Relaxed surfaces of ThNH (R-3m)

Miller indices refer to the conventional cell with roughly a = 4.0 Å, c = 19.7 Å. A slab's termination, or an adsorbate's site, needn't be the most stable one. Unless it was free, the lattice is the bulk crystal's, which may come from another functional.

A (0001) slab (4 H, 4 N and 4 Th atoms), relaxed in r2SCAN:
12
Lattice="4.0073 0 0 -2.0036 3.4704 0 0 0 27.3441" pbc="T T F"
H 0 0 7.862
Th 2.004 1.157 8.938
N 0 2.314 9.48
N 2.004 1.157 11.295
Th 0 2.314 11.84
H 0 0 12.95
H 0 2.314 14.394
Th 0 0 15.504
N 2.004 1.157 16.049
N 0 0 17.864
Th 2.004 1.157 18.406
H 0 2.314 19.482
